Relaxed structures from a DFT study of these cases:
- MoCl5 adsorbed on a full inhibitor layer of methanethiol (bound by MeSH → CH3S* + ½ H2; 6.2 per nm²) on bare TiN(100)
- the reaction MoCl5 → MoCl4* + Cl* at a full inhibitor layer of methanethiol (bound by MeSH → CH3S* + ½ H2; 6.2 per nm²) on bare TiN(100)
- the reaction MoCl5 → MoCl5* (between the inhibitors) at a full inhibitor layer of methanethiol (bound by MeSH → CH3S* + ½ H2; 6.2 per nm²) on bare TiN(100)
- the reaction [CH3S]* + MoCl5 → Cl* + [CH3S]MoCl4 at a full inhibitor layer of methanethiol (bound by MeSH → CH3S* + ½ H2; 6.2 per nm²) on bare TiN(100)
- MoCl5 adsorbed on a full inhibitor layer of methanethiol (bound by MeSH → CH3S* + ½ H2; 6.2 per nm²), less one molecule per cell, on bare TiN(100)
- the reaction MoCl5 → MoCl4* + Cl* at a full inhibitor layer of methanethiol (bound by MeSH → CH3S* + ½ H2; 6.2 per nm²), less one molecule per cell, on bare TiN(100)
- the reaction MoCl5 → MoCl5* (between the inhibitors) at a full inhibitor layer of methanethiol (bound by MeSH → CH3S* + ½ H2; 6.2 per nm²), less one molecule per cell, on bare TiN(100)
- the reaction [CH3S]* + MoCl5 → Cl* + [CH3S]MoCl4* at a full inhibitor layer of methanethiol (bound by MeSH → CH3S* + ½ H2; 6.2 per nm²), less one molecule per cell, on bare TiN(100)

They can include metastable forms and reference structures, such as a clean host or a free molecule. Learned potentials proposed many of the starting structures, and made any amorphous part.

A slab (C11Cl5H33MoN80S11Ti80, net moment 1.9 μB), relaxed in r2SCAN+rVV10 with the first 80 atoms held:
221
Lattice="13.3585 0 0 0 13.3585 0 0 0 27.5" pbc="T T F"
N 0 0 6
N 6.679 0 6
Ti 4.676 0.668 6
Ti 11.355 0.668 6
N 2.672 1.336 6
N 9.351 1.336 6
Ti 0.668 2.004 6
Ti 7.347 2.004 6
N 5.343 2.672 6
N 12.023 2.672 6
Ti 3.34 3.34 6
Ti 10.019 3.34 6
N 1.336 4.008 6
N 8.015 4.008 6
Ti 6.011 4.676 6
Ti 12.691 4.676 6
N 4.008 5.343 6
N 10.687 5.343 6
Ti 2.004 6.011 6
Ti 8.683 6.011 6
N 0 6.679 6
N 6.679 6.679 6
Ti 4.676 7.347 6
Ti 11.355 7.347 6
N 2.672 8.015 6
N 9.351 8.015 6
Ti 0.668 8.683 6
Ti 7.347 8.683 6
N 5.343 9.351 6
N 12.023 9.351 6
Ti 3.34 10.019 6
Ti 10.019 10.019 6
N 1.336 10.687 6
N 8.015 10.687 6
Ti 6.011 11.355 6
Ti 12.691 11.355 6
N 4.008 12.023 6
N 10.687 12.023 6
Ti 2.004 12.691 6
Ti 8.683 12.691 6
Ti 0 0 8.112
Ti 6.679 0 8.112
N 4.676 0.668 8.112
N 11.355 0.668 8.112
Ti 2.672 1.336 8.112
Ti 9.351 1.336 8.112
N 0.668 2.004 8.112
N 7.347 2.004 8.112
Ti 5.343 2.672 8.112
Ti 12.023 2.672 8.112
N 3.34 3.34 8.112
N 10.019 3.34 8.112
Ti 1.336 4.008 8.112
Ti 8.015 4.008 8.112
N 6.011 4.676 8.112
N 12.691 4.676 8.112
Ti 4.008 5.343 8.112
Ti 10.687 5.343 8.112
N 2.004 6.011 8.112
N 8.683 6.011 8.112
Ti 0 6.679 8.112
Ti 6.679 6.679 8.112
N 4.676 7.347 8.112
N 11.355 7.347 8.112
Ti 2.672 8.015 8.112
Ti 9.351 8.015 8.112
N 0.668 8.683 8.112
N 7.347 8.683 8.112
Ti 5.343 9.351 8.112
Ti 12.023 9.351 8.112
N 3.34 10.019 8.112
N 10.019 10.019 8.112
Ti 1.336 10.687 8.112
Ti 8.015 10.687 8.112
N 6.011 11.355 8.112
N 12.691 11.355 8.112
Ti 4.008 12.023 8.112
Ti 10.687 12.023 8.112
N 2.004 12.691 8.112
N 8.683 12.691 8.112
N 6.682 0.021 10.246
Ti 11.354 0.591 10.206
Ti 4.634 0.706 10.219
N 9.355 1.329 10.233
Ti 0.711 1.966 10.222
Ti 7.358 2.059 10.211
N 12.023 2.648 10.248
Ti 3.347 3.337 10.242
Ti 10.004 3.381 10.211
Ti 6.015 4.679 10.214
Ti 12.676 4.675 10.232
Ti 1.988 6.01 10.239
Ti 8.709 5.961 10.234
N 6.683 6.697 10.248
Ti 11.356 7.331 10.222
Ti 4.633 7.385 10.232
N 9.35 8.018 10.249
Ti 0.692 8.659 10.247
Ti 7.355 8.737 10.199
Ti 3.346 10.023 10.24
Ti 10.013 10.077 10.236
Ti 12.682 11.334 10.239
Ti 6.012 11.361 10.22
N 10.698 12.008 10.225
Ti 8.713 12.632 10.194
N 2.672 1.333 10.285
N 5.353 2.687 10.252
N 1.334 3.992 10.27
N 8.015 4.019 10.285
N 10.69 5.341 10.285
N 4.002 5.357 10.262
N 13.349 6.667 10.259
N 2.667 8.016 10.288
N 12.019 9.34 10.26
N 5.35 9.367 10.253
N 1.337 10.674 10.285
N 8.008 10.695 10.262
N 4.006 12.04 10.27
Ti 1.995 12.686 10.254
N 13.356 13.335 10.252
Ti 6.684 0.021 12.212
Ti 9.367 1.291 12.199
Ti 12.018 2.657 12.209
Ti 6.674 6.686 12.212
Ti 9.34 8.025 12.224
N 7.39 8.677 12.235
N 8.697 12.696 12.214
N 11.299 0.639 12.266
N 4.724 0.732 12.258
N 0.625 1.941 12.267
N 7.406 1.977 12.296
N 10.046 3.282 12.264
N 3.398 3.356 12.324
N 12.688 4.576 12.305
N 6.007 4.759 12.255
N 1.938 5.981 12.287
N 4.717 7.41 12.297
N 11.309 7.366 12.262
N 0.633 8.626 12.323
N 3.408 10.049 12.28
N 9.944 10.044 12.28
N 12.695 11.312 12.314
N 6.016 11.447 12.292
N 1.957 12.672 12.342
Ti 5.375 2.727 12.356
Ti 1.363 3.93 12.373
Ti 3.961 5.383 12.367
N 8.667 6.05 12.356
Ti 13.33 6.636 12.366
Ti 5.384 9.405 12.358
Ti 12.043 9.361 12.366
Ti 1.391 10.618 12.397
Ti 3.989 12.095 12.378
Ti 13.323 13.309 12.364
Ti 2.684 1.328 12.708
Ti 8.018 3.992 12.663
Ti 10.701 5.339 12.671
Ti 2.7 8 12.695
Ti 7.995 10.733 12.67
Ti 10.722 11.941 12.949
S 6.332 3.534 14.538
S 3.222 6.333 14.543
H 10.166 7.92 14.533
S 6.612 9.621 14.541
S 3.787 0.026 14.576
H 11.233 1.733 14.592
S 1.666 2.62 14.582
S 9.529 4.294 14.618
S 12.156 6.338 14.561
S 2.333 9.594 14.583
S 8.887 12.194 14.644
S 11.509 9.945 14.673
S 12.41 12.955 14.672
H 5.478 7.168 14.807
H 9.159 9.382 14.87
H 7.412 1.434 15.093
C 10.102 8.875 15.068
H 13.016 4.159 15.179
H 8.361 6.335 15.2
C 11.763 1.142 15.35
H 3.779 3.577 15.286
H 1.727 12.346 15.313
C 4.675 6.845 15.471
H 0.47 8.312 15.462
H 5.984 11.77 15.472
C 6.889 2.218 15.646
H 12.592 1.726 15.749
C 12.799 5.091 15.698
C 2.895 3.184 15.784
C 8.856 5.535 15.753
H 4.782 10.492 15.803
C 5.846 10.727 15.755
C 2.592 12.791 15.798
C 1.271 8.916 15.884
H 11.05 0.914 16.142
H 6.015 1.797 16.142
H 0.359 5.474 16.146
H 5.02 5.989 16.055
H 4.416 7.692 16.111
H 10.137 8.62 16.128
H 9.672 5.956 16.341
H 2.267 0.277 16.406
H 3.18 2.34 16.413
H 7.554 2.649 16.394
H 2.455 3.965 16.402
H 8.127 5.069 16.418
H 0.843 9.748 16.442
C 9.151 11.638 16.354
H 3.081 12.049 16.431
H 12.056 4.915 16.476
H 1.897 8.316 16.547
H 8.651 10.689 16.539
H 10.22 11.539 16.544
H 6.285 10.523 16.731
H 8.721 12.396 17.008
Cl 7.024 7.741 17.623
Cl 6.047 4.707 18.304
Cl 3.088 6.086 18.265
Mo 5.187 6.898 18.743
Cl 4.256 9.084 18.661
Cl 5.561 6.862 20.93

A slab (C11H33N80S11Ti80), relaxed in r2SCAN+rVV10 with the first 80 atoms held:
215
Lattice="13.3585 0 0 0 13.3585 0 0 0 25" pbc="T T F"
N 0 0 6
N 6.679 0 6
Ti 4.676 0.668 6
Ti 11.355 0.668 6
N 2.672 1.336 6
N 9.351 1.336 6
Ti 0.668 2.004 6
Ti 7.347 2.004 6
N 5.343 2.672 6
N 12.023 2.672 6
Ti 3.34 3.34 6
Ti 10.019 3.34 6
N 1.336 4.008 6
N 8.015 4.008 6
Ti 6.011 4.676 6
Ti 12.691 4.676 6
N 4.008 5.343 6
N 10.687 5.343 6
Ti 2.004 6.011 6
Ti 8.683 6.011 6
N 0 6.679 6
N 6.679 6.679 6
Ti 4.676 7.347 6
Ti 11.355 7.347 6
N 2.672 8.015 6
N 9.351 8.015 6
Ti 0.668 8.683 6
Ti 7.347 8.683 6
N 5.343 9.351 6
N 12.023 9.351 6
Ti 3.34 10.019 6
Ti 10.019 10.019 6
N 1.336 10.687 6
N 8.015 10.687 6
Ti 6.011 11.355 6
Ti 12.691 11.355 6
N 4.008 12.023 6
N 10.687 12.023 6
Ti 2.004 12.691 6
Ti 8.683 12.691 6
Ti 0 0 8.112
Ti 6.679 0 8.112
N 4.676 0.668 8.112
N 11.355 0.668 8.112
Ti 2.672 1.336 8.112
Ti 9.351 1.336 8.112
N 0.668 2.004 8.112
N 7.347 2.004 8.112
Ti 5.343 2.672 8.112
Ti 12.023 2.672 8.112
N 3.34 3.34 8.112
N 10.019 3.34 8.112
Ti 1.336 4.008 8.112
Ti 8.015 4.008 8.112
N 6.011 4.676 8.112
N 12.691 4.676 8.112
Ti 4.008 5.343 8.112
Ti 10.687 5.343 8.112
N 2.004 6.011 8.112
N 8.683 6.011 8.112
Ti 0 6.679 8.112
Ti 6.679 6.679 8.112
N 4.676 7.347 8.112
N 11.355 7.347 8.112
Ti 2.672 8.015 8.112
Ti 9.351 8.015 8.112
N 0.668 8.683 8.112
N 7.347 8.683 8.112
Ti 5.343 9.351 8.112
Ti 12.023 9.351 8.112
N 3.34 10.019 8.112
N 10.019 10.019 8.112
Ti 1.336 10.687 8.112
Ti 8.015 10.687 8.112
N 6.011 11.355 8.112
N 12.691 11.355 8.112
Ti 4.008 12.023 8.112
Ti 10.687 12.023 8.112
N 2.004 12.691 8.112
N 8.683 12.691 8.112
N 6.681 0.017 10.246
Ti 11.347 0.6 10.21
Ti 4.635 0.712 10.216
N 9.353 1.326 10.246
Ti 0.71 1.974 10.225
Ti 7.367 2.05 10.221
N 5.355 2.686 10.25
Ti 3.347 3.34 10.245
Ti 10.005 3.361 10.226
Ti 6.012 4.677 10.214
Ti 12.672 4.674 10.243
Ti 1.988 6.015 10.242
Ti 8.714 5.952 10.23
N 6.681 6.688 10.24
Ti 11.36 7.336 10.217
Ti 4.63 7.384 10.233
N 9.352 8.016 10.242
Ti 7.345 8.711 10.187
Ti 3.342 10.017 10.24
Ti 10.034 10.076 10.229
Ti 12.682 11.344 10.241
Ti 5.989 11.366 10.222
N 10.7 12.011 10.216
Ti 8.722 12.649 10.195
Ti 2.001 12.689 10.245
N 0 13.343 10.243
N 2.672 1.337 10.282
N 12.024 2.65 10.252
N 1.333 3.999 10.271
N 8.017 4.012 10.291
N 10.691 5.337 10.289
N 4.002 5.358 10.263
N 13.349 6.67 10.262
N 2.663 8.017 10.288
Ti 0.685 8.665 10.259
N 12.024 9.345 10.26
N 5.347 9.365 10.258
N 1.336 10.678 10.282
N 8.006 10.69 10.268
N 4.001 12.039 10.261
Ti 6.675 0.013 12.213
Ti 12.01 2.661 12.224
Ti 6.678 6.685 12.204
Ti 9.346 8.007 12.206
N 7.383 8.643 12.207
N 8.689 12.662 12.232
N 11.306 0.633 12.25
N 4.72 0.732 12.256
Ti 9.357 1.251 12.255
N 0.641 1.954 12.271
N 7.399 1.967 12.307
Ti 5.374 2.727 12.345
N 10.046 3.276 12.279
N 3.401 3.361 12.321
N 12.689 4.59 12.324
N 6.007 4.754 12.253
N 1.946 5.994 12.294
N 4.716 7.407 12.314
N 11.303 7.381 12.259
N 0.636 8.639 12.334
N 3.404 10.046 12.283
N 9.973 10.049 12.307
N 12.703 11.339 12.315
N 5.99 11.444 12.287
N 1.964 12.68 12.333
Ti -0.001 13.314 12.346
Ti 1.366 3.941 12.364
Ti 3.968 5.396 12.363
N 8.67 6.049 12.353
Ti 13.326 6.66 12.359
Ti 5.379 9.404 12.358
Ti 12.001 9.394 12.367
Ti 1.386 10.615 12.386
Ti 8.009 10.698 12.377
Ti 3.994 12.097 12.361
Ti 8.023 3.986 12.641
Ti 2.691 1.341 12.706
Ti 10.704 5.346 12.662
Ti 2.696 8.005 12.702
Ti 10.756 12.02 12.997
H 12.504 2.29 14.486
S 6.323 3.544 14.544
S 6.771 9.683 14.496
S 3.795 0.036 14.577
S 1.704 2.656 14.596
S 9.524 4.327 14.623
S 3.193 6.343 14.578
S 12.09 6.423 14.558
S 2.328 9.613 14.597
H 9.48 9.019 14.677
S 11.6 10.211 14.684
S 9.182 12.781 14.733
S 12.555 13.213 14.681
H 10.867 1.586 14.827
C 11.937 1.522 15.029
H 5.369 7.317 15.027
H 7.362 1.421 15.085
H 8.454 6.45 15.097
H 13.2 4.362 15.195
H 5.922 11.843 15.197
H 3.823 3.618 15.276
H 1.757 12.328 15.334
H 0.379 8.393 15.37
C 10.226 9.306 15.423
C 6.869 2.217 15.646
C 4.558 6.9 15.626
C 12.77 5.214 15.719
C 8.86 5.63 15.693
C 6.129 10.89 15.683
C 2.95 3.21 15.782
C 1.21 8.918 15.84
C 2.611 12.801 15.81
H 10.622 8.412 15.902
H 12.112 1.751 16.081
H 5.205 10.506 16.116
H 5.997 1.808 16.157
H 4.927 6.046 16.194
H 9.718 9.94 16.151
H 8.063 5.211 16.308
H 0.197 5.701 16.298
H 9.663 6.013 16.323
H 4.202 7.678 16.304
H 2.259 0.29 16.399
H 3.249 2.356 16.39
H 7.576 2.62 16.373
H 2.505 3.98 16.412
H 11.977 4.87 16.384
H 0.817 9.733 16.449
C 9.796 12.801 16.445
H 1.777 8.224 16.462
H 6.873 11.04 16.466
H 3.116 12.079 16.452
H 10.723 12.235 16.528
H 9.97 0.47 16.765
H 9.028 12.365 17.086

A slab (C11Cl5H33MoN80S11Ti80, net moment 2.7 μB), relaxed in r2SCAN+rVV10 with the first 80 atoms held:
221
Lattice="13.3585 0 0 0 13.3585 0 0 0 27.5" pbc="T T F"
N 0 0 6
N 6.679 0 6
Ti 4.676 0.668 6
Ti 11.355 0.668 6
N 2.672 1.336 6
N 9.351 1.336 6
Ti 0.668 2.004 6
Ti 7.347 2.004 6
N 5.343 2.672 6
N 12.023 2.672 6
Ti 3.34 3.34 6
Ti 10.019 3.34 6
N 1.336 4.008 6
N 8.015 4.008 6
Ti 6.011 4.676 6
Ti 12.691 4.676 6
N 4.008 5.343 6
N 10.687 5.343 6
Ti 2.004 6.011 6
Ti 8.683 6.011 6
N 0 6.679 6
N 6.679 6.679 6
Ti 4.676 7.347 6
Ti 11.355 7.347 6
N 2.672 8.015 6
N 9.351 8.015 6
Ti 0.668 8.683 6
Ti 7.347 8.683 6
N 5.343 9.351 6
N 12.023 9.351 6
Ti 3.34 10.019 6
Ti 10.019 10.019 6
N 1.336 10.687 6
N 8.015 10.687 6
Ti 6.011 11.355 6
Ti 12.691 11.355 6
N 4.008 12.023 6
N 10.687 12.023 6
Ti 2.004 12.691 6
Ti 8.683 12.691 6
Ti 0 0 8.112
Ti 6.679 0 8.112
N 4.676 0.668 8.112
N 11.355 0.668 8.112
Ti 2.672 1.336 8.112
Ti 9.351 1.336 8.112
N 0.668 2.004 8.112
N 7.347 2.004 8.112
Ti 5.343 2.672 8.112
Ti 12.023 2.672 8.112
N 3.34 3.34 8.112
N 10.019 3.34 8.112
Ti 1.336 4.008 8.112
Ti 8.015 4.008 8.112
N 6.011 4.676 8.112
N 12.691 4.676 8.112
Ti 4.008 5.343 8.112
Ti 10.687 5.343 8.112
N 2.004 6.011 8.112
N 8.683 6.011 8.112
Ti 0 6.679 8.112
Ti 6.679 6.679 8.112
N 4.676 7.347 8.112
N 11.355 7.347 8.112
Ti 2.672 8.015 8.112
Ti 9.351 8.015 8.112
N 0.668 8.683 8.112
N 7.347 8.683 8.112
Ti 5.343 9.351 8.112
Ti 12.023 9.351 8.112
N 3.34 10.019 8.112
N 10.019 10.019 8.112
Ti 1.336 10.687 8.112
Ti 8.015 10.687 8.112
N 6.011 11.355 8.112
N 12.691 11.355 8.112
Ti 4.008 12.023 8.112
Ti 10.687 12.023 8.112
N 2.004 12.691 8.112
N 8.683 12.691 8.112
N 6.686 0.014 10.241
Ti 11.338 0.609 10.204
Ti 4.638 0.71 10.213
N 9.354 1.33 10.242
Ti 0.716 1.977 10.217
Ti 7.373 2.046 10.217
N 5.359 2.692 10.249
N 12.026 2.656 10.244
Ti 3.347 3.342 10.242
Ti 9.998 3.365 10.219
Ti 6.029 4.701 10.234
Ti 12.675 4.683 10.238
Ti 1.995 6.027 10.223
Ti 4.645 7.377 10.241
Ti 7.369 8.665 10.229
Ti 3.33 10.008 10.236
Ti 10.04 10.052 10.25
N 8.011 10.681 10.249
Ti 12.676 11.346 10.238
Ti 5.993 11.36 10.213
N 10.7 12.007 10.206
Ti 2.007 12.687 10.233
Ti 8.736 12.658 10.202
N 0 13.345 10.232
N 2.676 1.338 10.276
N 1.334 4.001 10.273
N 8.014 4.015 10.283
N 10.687 5.34 10.278
N 4.006 5.355 10.273
Ti 8.699 5.974 10.26
N 6.678 6.69 10.269
N 13.339 6.675 10.266
Ti 11.324 7.338 10.251
N 2.663 8.021 10.268
N 9.349 8.013 10.273
Ti 0.668 8.664 10.267
N 12.024 9.343 10.279
N 5.352 9.361 10.264
N 1.334 10.675 10.279
N 4.003 12.036 10.256
Ti 6.683 0.006 12.205
N 11.321 0.656 12.225
Ti 12.016 2.661 12.217
N 10.047 3.288 12.238
N 1.95 6.006 12.231
N 5.987 11.443 12.249
N 8.704 12.648 12.232
N 4.726 0.73 12.262
Ti 9.358 1.255 12.323
N 0.65 1.96 12.253
N 7.406 1.969 12.28
N 3.403 3.361 12.31
N 12.685 4.591 12.316
N 6.006 4.742 12.263
N 8.676 5.991 12.328
N 4.661 7.409 12.299
N 11.306 7.365 12.282
N 0.639 8.638 12.345
N 7.363 8.664 12.258
Ti 5.366 9.418 12.34
N 3.397 10.046 12.276
N 9.998 10.064 12.31
Ti 8.037 10.692 12.323
N 12.719 11.353 12.298
N 1.962 12.675 12.311
Ti 0.007 13.304 12.321
Ti 5.367 2.719 12.35
Ti 1.377 3.945 12.37
Ti 3.968 5.401 12.375
Ti 6.66 6.697 12.385
Ti 13.323 6.655 12.375
Ti 9.332 7.984 12.398
Ti 11.992 9.433 12.4
Ti 1.397 10.612 12.383
Ti 3.995 12.097 12.355
Ti 2.687 1.334 12.698
Ti 8.028 3.972 12.689
Ti 10.713 5.319 12.736
Ti 2.678 7.988 12.746
Ti 10.757 12.093 13.033
H 12.728 2.291 14.386
S 6.287 3.48 14.542
S 6.809 10.142 14.541
S 3.722 0.017 14.557
S 1.744 2.615 14.579
S 9.634 4.032 14.602
S 2.847 6.187 14.56
S 12.154 6.366 14.582
S 2.393 9.575 14.607
S 12.572 13.244 14.638
S 9.204 13.285 14.612
H 11.022 1.74 14.668
S 11.166 10.307 14.663
Cl 6.386 6.793 14.803
Cl 9.316 7.866 14.825
H 6.229 12.461 14.756
C 12.069 1.598 14.92
H 7.251 1.353 15.185
H 13.302 4.312 15.19
H 3.825 3.607 15.319
H 1.689 12.291 15.284
C 6.318 11.62 15.439
H 0.348 8.597 15.464
C 6.696 2.145 15.687
C 12.862 5.155 15.719
C 2.969 3.134 15.794
C 2.537 12.762 15.774
C 1.311 8.89 15.882
H 5.365 11.43 15.925
H 12.209 1.849 15.972
H 5.767 1.737 16.084
C 9.16 4.838 16.144
H 8.129 5.174 16.093
H 13.025 11.014 16.083
C 3.654 6.436 16.165
C 12.024 10.616 16.219
H 7.088 11.822 16.182
C 9.676 0.377 16.308
H 3.299 2.253 16.346
H 0.286 5.653 16.294
H 4.465 5.721 16.287
H 9.798 5.698 16.328
H 4.053 7.442 16.266
H 1.796 8.025 16.322
Mo 7.44 8.539 16.318
H 2.178 0.24 16.374
H 9.587 1.454 16.449
H 12.078 4.808 16.392
H 3.045 12.034 16.408
H 10.691 0.054 16.528
H 7.295 2.553 16.501
H 2.492 3.836 16.478
H 1.175 9.644 16.654
H 12.047 9.667 16.754
H 11.416 11.318 16.785
H 2.9 6.259 16.935
H 9.275 4.115 16.952
H 8.987 13.213 16.972
Cl 8.768 10.191 17.309
Cl 5.438 9.155 17.386
Cl 7.903 6.992 18.033

A slab (C11Cl5H33MoN80S11Ti80, net moment 2.4 μB), relaxed in r2SCAN+rVV10 with the first 80 atoms held:
221
Lattice="13.3585 0 0 0 13.3585 0 0 0 27.5" pbc="T T F"
N 0 0 6
N 6.679 0 6
Ti 4.676 0.668 6
Ti 11.355 0.668 6
N 2.672 1.336 6
N 9.351 1.336 6
Ti 0.668 2.004 6
Ti 7.347 2.004 6
N 5.343 2.672 6
N 12.023 2.672 6
Ti 3.34 3.34 6
Ti 10.019 3.34 6
N 1.336 4.008 6
N 8.015 4.008 6
Ti 6.011 4.676 6
Ti 12.691 4.676 6
N 4.008 5.343 6
N 10.687 5.343 6
Ti 2.004 6.011 6
Ti 8.683 6.011 6
N 0 6.679 6
N 6.679 6.679 6
Ti 4.676 7.347 6
Ti 11.355 7.347 6
N 2.672 8.015 6
N 9.351 8.015 6
Ti 0.668 8.683 6
Ti 7.347 8.683 6
N 5.343 9.351 6
N 12.023 9.351 6
Ti 3.34 10.019 6
Ti 10.019 10.019 6
N 1.336 10.687 6
N 8.015 10.687 6
Ti 6.011 11.355 6
Ti 12.691 11.355 6
N 4.008 12.023 6
N 10.687 12.023 6
Ti 2.004 12.691 6
Ti 8.683 12.691 6
Ti 0 0 8.112
Ti 6.679 0 8.112
N 4.676 0.668 8.112
N 11.355 0.668 8.112
Ti 2.672 1.336 8.112
Ti 9.351 1.336 8.112
N 0.668 2.004 8.112
N 7.347 2.004 8.112
Ti 5.343 2.672 8.112
Ti 12.023 2.672 8.112
N 3.34 3.34 8.112
N 10.019 3.34 8.112
Ti 1.336 4.008 8.112
Ti 8.015 4.008 8.112
N 6.011 4.676 8.112
N 12.691 4.676 8.112
Ti 4.008 5.343 8.112
Ti 10.687 5.343 8.112
N 2.004 6.011 8.112
N 8.683 6.011 8.112
Ti 0 6.679 8.112
Ti 6.679 6.679 8.112
N 4.676 7.347 8.112
N 11.355 7.347 8.112
Ti 2.672 8.015 8.112
Ti 9.351 8.015 8.112
N 0.668 8.683 8.112
N 7.347 8.683 8.112
Ti 5.343 9.351 8.112
Ti 12.023 9.351 8.112
N 3.34 10.019 8.112
N 10.019 10.019 8.112
Ti 1.336 10.687 8.112
Ti 8.015 10.687 8.112
N 6.011 11.355 8.112
N 12.691 11.355 8.112
Ti 4.008 12.023 8.112
Ti 10.687 12.023 8.112
N 2.004 12.691 8.112
N 8.683 12.691 8.112
Ti 11.333 0.613 10.206
Ti 4.646 0.698 10.218
N 9.353 1.336 10.239
Ti 0.715 1.972 10.224
Ti 7.372 2.036 10.225
N 12.025 2.657 10.245
Ti 3.35 3.336 10.239
Ti 9.998 3.369 10.227
Ti 6.037 4.7 10.225
Ti 12.674 4.677 10.238
Ti 1.991 6.027 10.221
Ti 8.695 5.977 10.25
Ti 11.331 7.334 10.245
Ti 4.64 7.357 10.221
Ti 7.372 8.67 10.214
N 5.345 9.359 10.239
Ti 3.312 10.011 10.229
N 8.013 10.686 10.243
Ti 6.017 11.368 10.242
N 10.698 12.01 10.204
Ti 2.014 12.686 10.24
Ti 8.731 12.662 10.217
N 0.002 13.346 10.236
N 6.689 0.012 10.253
N 2.681 1.333 10.275
N 5.361 2.689 10.25
N 1.336 3.998 10.269
N 8.016 4.012 10.277
N 4.005 5.348 10.266
N 10.686 5.34 10.272
N 6.677 6.691 10.253
N 13.34 6.674 10.261
N 2.66 8.018 10.254
N 9.353 8.018 10.256
Ti 0.673 8.665 10.266
N 12.019 9.348 10.285
Ti 10.025 10.065 10.264
N 1.326 10.679 10.282
Ti 12.674 11.35 10.255
N 4.012 12.029 10.263
N 11.316 0.655 12.212
Ti 12.013 2.67 12.228
N 6.013 4.746 12.244
N 1.953 6.001 12.248
N 7.341 8.685 12.247
Ti 5.343 9.376 12.229
Ti 6.688 13.354 12.236
N 4.734 0.726 12.264
Ti 9.347 1.279 12.34
N 0.666 1.963 12.254
N 7.399 1.979 12.282
Ti 5.372 2.714 12.35
N 10.044 3.307 12.274
N 3.408 3.358 12.303
N 12.687 4.593 12.311
N 8.663 6.004 12.304
N 4.643 7.399 12.254
N 11.311 7.354 12.258
Ti 9.333 7.994 12.346
N 0.646 8.637 12.334
N 3.383 10.029 12.276
N 1.972 12.676 12.326
N 8.718 12.656 12.253
Ti 0.022 13.309 12.324
Ti 1.386 3.934 12.361
Ti 3.976 5.407 12.364
Ti 6.659 6.699 12.441
Ti 13.332 6.652 12.369
Ti 11.964 9.446 12.372
N 10.008 10.056 12.35
Ti 1.4 10.602 12.387
Ti 8.024 10.698 12.37
N 6.005 11.381 12.364
N 12.69 11.356 12.357
Ti 4.013 12.078 12.363
Ti 2.712 1.326 12.709
Ti 8.02 3.992 12.706
Ti 10.72 5.335 12.756
Ti 2.669 7.982 12.76
Ti 10.762 12.175 13.062
H 12.822 2.456 14.313
H 11.067 1.948 14.444
S 6.257 3.519 14.541
S 3.801 0.003 14.57
S 12.581 0.071 14.635
S 9.218 0.157 14.613
S 1.787 2.624 14.591
S 2.923 6.232 14.576
S 12.203 6.38 14.567
S 2.352 9.548 14.634
S 9.564 4.175 14.661
Cl 6.397 6.93 14.666
Cl 9.369 7.718 14.687
C 12.089 1.798 14.794
S 11.243 10.396 14.908
S 7.793 10.492 14.861
H 5.715 11.665 15.087
H 7.05 1.32 15.205
H 0.101 4.407 15.245
H 3.854 3.636 15.346
H 1.744 12.337 15.298
H 0.234 8.704 15.471
C 6.622 2.187 15.706
C 12.912 5.207 15.741
H 12.118 2.096 15.841
C 2.992 3.168 15.816
H 13.357 11.158 15.799
C 6.482 11.317 15.775
C 2.612 12.764 15.793
C 1.244 8.806 15.863
H 8.125 5.552 16.054
C 3.773 6.58 16.147
H 1.616 7.821 16.122
C 9.679 0.847 16.229
H 5.688 1.897 16.187
H 9.741 1.933 16.175
C 9.059 5.014 16.19
H 4.164 7.595 16.178
C 12.385 10.909 16.218
H 12.104 4.797 16.348
H 4.596 5.88 16.274
H 6.916 12.155 16.323
H 2.287 0.242 16.412
H 3.311 2.298 16.39
H 0.236 5.762 16.385
Mo 9.327 9.466 16.371
H 3.096 12.005 16.406
H 7.32 2.555 16.457
H 2.5 3.882 16.476
H 9.837 5.714 16.494
H 6.08 10.59 16.482
H 10.619 0.417 16.566
H 1.242 9.436 16.75
H 11.96 11.767 16.729
H 8.901 0.543 16.926
H 3.044 6.436 16.946
H 12.459 10.073 16.907
H 8.946 4.241 16.952
Cl 7.555 8.461 17.545
Cl 10.926 8.185 17.574
Cl 9.393 11.311 17.796
